Relaxed structures from a DFT study of Ge on Si's site next to a vacancy of Si in Si3N4 (P63/m)

They can include metastable forms, forms that only their symmetry keeps from distorting, and reference structures, such as a clean host or a free molecule. Many lattices were held, and may come from another functional. Learned potentials proposed many of the starting structures, and made any amorphous part.

A supercell with the defect (1 Ge, 96 N and 70 Si atoms, charge -1, net moment 1 μB), relaxed in HSE06:
167
Lattice="0 -13.173 0 11.4082 -6.5865 0 -3.8027 6.5865 11.6245" pbc="T T T"
N 8.671 -15.378 0.725
Si 5.551 -14.776 0.726
Si 10.043 -14.329 0.724
N 5.156 -13.071 0.746
N 8.934 -11.211 0.73
N 1.393 -11.149 0.711
Si -0.194 -10.5 0.717
Si 7.354 -10.487 0.723
N 0.006 -8.782 0.725
N 7.596 -8.76 0.732
N 4.833 -8.729 0.727
Si 1.595 -8.112 0.723
Si 9.206 -8.108 0.729
Si 6.222 -7.692 0.731
N 1.352 -6.393 0.727
N 9.009 -6.381 0.725
N 5.246 -4.306 0.728
Ge 2.756 -3.413 0.717
N 4.516 -3.025 0.734
N 1.153 -2.442 0.739
N 10.398 -17.59 2.172
Si 7.891 -15.849 2.2
N 6.365 -15.061 2.228
N 9.975 -13.391 2.183
Si 5.169 -12.051 2.174
Si 9.761 -11.668 2.186
Si 2.22 -11.594 2.152
N 3.825 -10.965 2.16
N 6.564 -11.006 2.177
Si 4.032 -9.251 2.168
N 2.439 -8.553 2.179
N 10.073 -8.548 2.167
N 6.156 -6.714 2.163
Si 1.295 -5.482 2.213
Si 8.997 -5.435 2.177
Si 6.007 -4.963 2.186
N -0.068 -4.43 2.226
N 7.633 -4.382 2.203
Si 0.237 -2.721 2.192
N 2.64 -4.419 2.259
N 2.264 -13.272 2.366
N 3.806 -2.173 3.538
Si 5.42 -14.683 3.627
Si 10.046 -14.329 3.644
N 5.211 -12.965 3.645
N 1.378 -11.183 3.633
N 8.945 -11.207 3.644
Si -0.218 -10.502 3.629
Si 7.369 -10.485 3.629
N 0.009 -8.791 3.627
N 7.6 -8.761 3.602
N 4.83 -8.746 3.624
Si 1.598 -8.128 3.638
Si 9.212 -8.11 3.622
Si 6.219 -7.701 3.612
N 9.019 -6.386 3.628
N 5.164 -4.568 3.64
Si 3.559 -3.902 3.608
N 8.674 -15.378 3.665
N 1.38 -6.414 3.662
N 1.02 -2.199 3.66
Si 2.408 -1.158 3.67
Si 5.182 -12.015 5.09
Si 2.214 -11.666 5.081
N 3.802 -10.978 5.076
N 6.572 -10.979 5.089
Si 4.021 -9.262 5.076
N 2.435 -8.563 5.088
N -1.41 -6.794 5.086
N 6.185 -6.775 5.077
Si 1.38 -5.433 5.094
Si 8.982 -5.434 5.08
Si -1.604 -5.07 5.092
Si 6.001 -5.049 5.088
N -0.008 -4.399 5.1
N 2.783 -4.401 5.088
N 7.599 -4.393 5.084
Si 0.208 -2.686 5.105
Si 7.823 -2.679 5.096
N -1.378 -1.975 5.084
N 6.231 -1.97 5.091
N 2.384 -0.218 5.134
N -1.018 2.165 5.081
N 8.623 -15.356 6.543
N 5.217 -12.967 6.542
N 1.377 -11.202 6.532
N 8.975 -11.203 6.541
Si -0.21 -10.502 6.535
Si 7.395 -10.496 6.542
N 0.002 -8.785 6.535
N 4.826 -8.759 6.526
N 7.603 -8.775 6.532
Si 1.594 -8.108 6.54
Si 9.198 -8.107 6.537
Si -1.384 -7.742 6.547
Si 6.223 -7.732 6.529
N 1.424 -6.381 6.543
N 9.009 -6.382 6.529
N 5.169 -4.609 6.542
Si 3.583 -3.906 6.544
N 3.801 -2.19 6.539
Si 5.396 -1.52 6.547
N 1.016 -2.182 6.557
Si 2.413 -1.156 6.574
Si 5.185 -12.019 7.995
N 3.802 -10.979 7.984
N 6.582 -10.996 7.99
Si 4.023 -9.263 7.979
N 2.437 -8.559 7.986
N -1.417 -6.804 7.974
N 6.19 -6.781 7.981
Si 1.376 -5.433 7.998
Si -1.599 -5.085 8.007
Si 6.003 -5.054 7.997
N -0.004 -4.395 8.001
N 2.766 -4.388 7.993
N 7.598 -4.388 7.988
Si 0.212 -2.684 8.009
Si 7.828 -2.67 8.008
N -1.368 -1.967 7.985
N 6.227 -1.976 8.001
N 2.389 -0.193 8.016
Si -2.428 1.156 7.983
Si 2.204 1.534 7.992
N -1.017 2.168 7.979
Si 7.402 -10.496 9.441
N 4.869 -8.783 9.41
N 7.606 -8.78 9.443
Si 1.606 -8.103 9.446
Si 6.24 -7.735 9.43
N 1.434 -6.383 9.433
N -2.422 -4.563 9.431
N 5.138 -4.617 9.442
Si -2.208 -1.54 9.438
N -2.434 0.175 9.413
N 5.216 0.2 9.447
N 1.363 2.007 9.435
N -2.772 4.403 9.447
N 0.012 -8.778 9.495
Si -1.373 -7.688 9.511
Si 3.551 -3.907 9.463
N 1.022 -2.156 9.455
N 3.792 -2.179 9.487
Si 5.405 -1.526 9.462
Si 2.412 -1.118 9.479
Si -0.241 2.692 9.453
N -1.315 -6.73 10.827
N -1.158 2.165 10.81
Si 5.196 -12.019 10.895
N 3.83 -10.967 10.871
N 6.594 -11.001 10.895
Si 4.085 -9.26 10.873
N 2.559 -8.474 10.853
N 6.171 -6.799 10.893
Si 1.308 -5.478 10.908
Si -1.583 -5.12 10.884
Si 5.962 -5.075 10.897
N 0.001 -4.364 10.919
N 2.741 -4.432 10.913
N 7.54 -4.423 10.867
Si 0.217 -2.669 10.906
N 6.266 -1.962 10.919
N -1.361 -1.942 10.896
N 2.355 -0.127 10.927
Si -2.507 1.107 10.862
Si 2.202 1.623 10.889
Si -3.56 3.879 10.897
